Relaxed surfaces of Ag2TeCl6 (R-3)

Miller indices refer to the conventional cell with roughly a = 6.9 Å, c = 19.9 Å. A slab's termination, or an adsorbate's site, needn't be the most stable one. Unless it was free, the lattice is the bulk crystal's, which may come from another functional.

A (0001) slab with CO added as an adsorbate (4 Ag, 1 C, 12 Cl, 1 O and 2 Te atoms), relaxed in r2SCAN with the first 9 atoms held:
20
Lattice="6.7331 0 0 -3.3666 5.831 0 0 0 22.9339" pbc="T T F"
Cl -0.957 1.873 5.707
Cl 2.223 4.066 5.707
Cl -1.266 5.723 5.707
Ag 3.367 1.944 6.935
Te 0 0 7.171
Ag 0 3.887 7.487
Cl 4.642 0.109 8.659
Cl 1.14 1.756 8.659
Cl 4.318 3.965 8.659
Cl -0.837 1.907 11.872
Cl 2.172 4.163 11.85
Cl -1.268 5.639 11.876
Ag 3.388 1.968 12.486
Te 0.031 3.896 13.475
Ag -3.343 5.827 13.519
Cl 3.733 0.006 14.919
Cl 1.591 2.62 14.863
Cl -1.796 3.182 14.928
C -3.32 5.824 15.6
O 0.059 0.002 16.726

A (0001) slab with CO added as an adsorbate (4 Ag, 1 C, 12 Cl, 1 O and 2 Te atoms), relaxed in r2SCAN with the first 9 atoms held:
20
Lattice="6.7331 0 0 -3.3666 5.831 0 0 0 22.9339" pbc="T T F"
Cl -0.957 1.873 5.707
Cl 2.223 4.066 5.707
Cl -1.266 5.723 5.707
Ag 3.367 1.944 6.935
Te 0 0 7.171
Ag 0 3.887 7.487
Cl 4.642 0.109 8.659
Cl 1.14 1.756 8.659
Cl 4.318 3.965 8.659
Cl -1.178 2.119 11.767
Cl 2.084 3.73 11.767
Cl -0.944 5.743 11.769
Ag 3.35 5.806 12.873
Te -0.016 3.863 13.246
Ag 3.351 1.923 13.582
Cl 0.919 1.972 14.711
Cl -2.108 3.996 14.714
Cl 1.151 5.617 14.712
O 3.26 1.747 17.55
C 2.581 0.912 17.885

A (0001) slab (4 Ag, 12 Cl and 2 Te atoms), relaxed in r2SCAN with the first 9 atoms held:
18
Lattice="6.7331 0 0 -3.3666 5.831 0 0 0 22.9339" pbc="T T F"
Cl -0.957 1.873 5.707
Cl 2.223 4.066 5.707
Cl -1.266 5.723 5.707
Ag 3.367 1.944 6.935
Te 0 0 7.171
Ag 0 3.887 7.487
Cl 4.642 0.109 8.659
Cl 1.14 1.756 8.659
Cl 4.318 3.965 8.659
Cl -1.142 2.129 11.744
Cl 2.088 3.78 11.743
Cl -0.957 5.753 11.743
Ag 6.73 -0.001 12.93
Te -0.003 3.887 13.23
Ag 3.363 1.943 13.468
Cl 0.956 2.017 14.697
Cl -2.103 3.992 14.697
Cl 1.137 5.652 14.697

A (0001) slab (4 Ag, 12 Cl and 2 Te atoms), relaxed in HSE06+D4 with the first 9 atoms held:
18
Lattice="6.7331 0 0 -3.3666 5.831 0 0 0 22.9339" pbc="T T F"
Cl -0.957 1.873 5.707
Cl 2.223 4.066 5.707
Cl -1.266 5.723 5.707
Ag 3.367 1.944 6.935
Te 0 0 7.171
Ag 0 3.887 7.487
Cl 4.642 0.109 8.659
Cl 1.14 1.756 8.659
Cl 4.318 3.965 8.659
Cl -1.142 2.152 11.509
Cl 2.074 3.766 11.509
Cl -0.932 5.745 11.509
Ag 0 0 12.627
Te 0 3.887 12.983
Ag 3.367 1.944 13.232
Cl 0.94 2.023 14.431
Cl -2.085 4.006 14.431
Cl 1.145 5.634 14.431

A (0001) slab with CO added as an adsorbate (4 Ag, 1 C, 12 Cl, 1 O and 2 Te atoms), relaxed in HSE06+D4 with the first 9 atoms held:
20
Lattice="6.7331 0 0 -3.3666 5.831 0 0 0 22.9339" pbc="T T F"
Cl -0.957 1.873 5.707
Cl 2.223 4.066 5.707
Cl -1.266 5.723 5.707
Ag 3.367 1.944 6.935
Te 0 0 7.171
Ag 0 3.887 7.487
Cl 4.642 0.109 8.659
Cl 1.14 1.756 8.659
Cl 4.318 3.965 8.659
Cl -0.828 1.905 11.613
Cl 2.153 4.143 11.612
Cl -1.276 5.605 11.608
Ag 3.383 1.94 11.708
Ag -3.347 5.829 13.223
Te 0.018 3.886 13.258
Cl 1.528 2.639 14.644
Cl -1.819 3.206 14.646
Cl 0.347 5.824 14.635
C 0.019 0.001 15.34
O 0.018 0.002 16.459

A (0001) slab with CO added as an adsorbate (4 Ag, 1 C, 12 Cl, 1 O and 2 Te atoms), relaxed in r2SCAN+D4 with the first 9 atoms held:
20
Lattice="6.7864 0 0 -3.3932 5.8772 0 0 0 23.0343" pbc="T T F"
Cl -0.97 1.889 5.92
Cl 2.242 4.092 5.92
Cl -1.272 5.773 5.92
Ag 3.393 1.959 7.155
Te 0 0 7.352
Ag 0 3.918 7.694
Cl 4.683 0.106 8.828
Cl 1.144 1.768 8.828
Cl 4.353 4.003 8.828
Cl -0.853 1.946 11.771
Cl 2.197 4.182 11.772
Cl -1.268 5.698 11.764
Ag 3.415 1.98 12.343
Ag 0.03 0.031 13.355
Te 0.025 3.946 13.371
Cl 3.746 0.034 14.778
Cl 1.554 2.682 14.793
Cl -1.845 3.258 14.779
C 0.025 0.031 15.433
O 0.019 0.027 16.559

A (0001) slab with CO added as an adsorbate (4 Ag, 1 C, 12 Cl, 1 O and 2 Te atoms), relaxed in r2SCAN+D4 with the first 9 atoms held:
20
Lattice="6.7864 0 0 -3.3932 5.8772 0 0 0 23.0343" pbc="T T F"
Cl -0.97 1.889 5.92
Cl 2.242 4.092 5.92
Cl -1.272 5.773 5.92
Ag 3.393 1.959 7.155
Te 0 0 7.352
Ag 0 3.918 7.694
Cl 4.683 0.106 8.828
Cl 1.144 1.768 8.828
Cl 4.353 4.003 8.828
Cl -1.143 2.139 11.708
Cl 2.119 3.798 11.706
Cl -0.949 5.789 11.708
Ag -3.384 5.866 12.827
Te 0.007 3.909 13.178
Ag 3.406 1.956 13.404
Cl 0.981 2.019 14.61
Cl -2.1 4.019 14.619
Cl 1.16 5.69 14.611
C 6.189 0.868 17.594
O 5.441 1.71 17.558

A (0001) slab (4 Ag, 12 Cl and 2 Te atoms), relaxed in r2SCAN+D4 with the first 9 atoms held:
18
Lattice="6.7864 0 0 -3.3932 5.8772 0 0 0 23.0343" pbc="T T F"
Cl -0.97 1.889 5.92
Cl 2.242 4.092 5.92
Cl -1.272 5.773 5.92
Ag 3.393 1.959 7.155
Te 0 0 7.352
Ag 0 3.918 7.694
Cl 4.683 0.106 8.828
Cl 1.144 1.768 8.828
Cl 4.353 4.003 8.828
Cl -1.148 2.147 11.709
Cl 2.105 3.809 11.709
Cl -0.961 5.794 11.709
Ag 3.392 5.876 12.826
Te -0.001 3.916 13.186
Ag 3.392 1.958 13.384
Cl 0.968 2.029 14.617
Cl -2.12 4.021 14.616
Cl 1.148 5.7 14.617

A (0001) slab with CO added as an adsorbate (4 Ag, 1 C, 12 Cl, 1 O and 2 Te atoms), relaxed in r2SCAN+rVV10 with the first 9 atoms held:
20
Lattice="6.7505 0 0 -3.3753 5.8461 0 0 0 22.9775" pbc="T T F"
Cl -0.951 1.902 5.921
Cl 2.203 4.072 5.921
Cl -1.253 5.718 5.921
Ag 3.375 1.949 7.095
Te 0 0 7.351
Ag 0 3.897 7.759
Cl 4.66 0.128 8.836
Cl 1.156 1.747 8.836
Cl 4.31 3.971 8.836
Cl -0.877 1.905 11.743
Cl 2.144 4.137 11.746
Cl -1.303 5.638 11.743
Ag 3.364 1.944 12.341
Te -0.013 3.895 13.348
Ag 6.739 0 13.355
Cl 3.682 0.012 14.762
Cl 1.519 2.636 14.77
Cl 4.873 3.198 14.76
C 3.355 5.844 15.432
O 3.354 5.84 16.558

A (0001) slab with CO added as an adsorbate (4 Ag, 1 C, 12 Cl, 1 O and 2 Te atoms), relaxed in r2SCAN+rVV10 with the first 9 atoms held:
20
Lattice="6.7505 0 0 -3.3753 5.8461 0 0 0 22.9775" pbc="T T F"
Cl -0.951 1.902 5.921
Cl 2.203 4.072 5.921
Cl -1.253 5.718 5.921
Ag 3.375 1.949 7.095
Te 0 0 7.351
Ag 0 3.897 7.759
Cl 4.66 0.128 8.836
Cl 1.156 1.747 8.836
Cl 4.31 3.971 8.836
Cl 2.093 3.755 11.65
Cl -0.933 5.79 11.649
Cl -1.183 2.148 11.65
Ag 6.743 0.001 12.687
Te -0.012 3.899 13.125
Ag 3.368 1.955 13.423
Cl 0.928 1.998 14.561
Cl -2.123 4.048 14.558
Cl 1.167 5.661 14.557
O 5.033 1.886 17.399
C 5.884 1.158 17.529

A (0001) slab (4 Ag, 12 Cl and 2 Te atoms), relaxed in r2SCAN+rVV10 with the first 9 atoms held:
18
Lattice="6.7505 0 0 -3.3753 5.8461 0 0 0 22.9775" pbc="T T F"
Cl -0.951 1.902 5.921
Cl 2.203 4.072 5.921
Cl -1.253 5.718 5.921
Ag 3.375 1.949 7.095
Te 0 0 7.351
Ag 0 3.897 7.759
Cl 4.66 0.128 8.836
Cl 1.156 1.747 8.836
Cl 4.31 3.971 8.836
Cl -1.157 2.146 11.657
Cl 2.097 3.77 11.657
Cl -0.938 5.776 11.658
Ag 0 0 12.735
Te 0 3.897 13.142
Ag 3.375 1.949 13.378
Cl 0.952 2.001 14.572
Cl -2.117 4.021 14.572
Cl 1.166 5.67 14.572
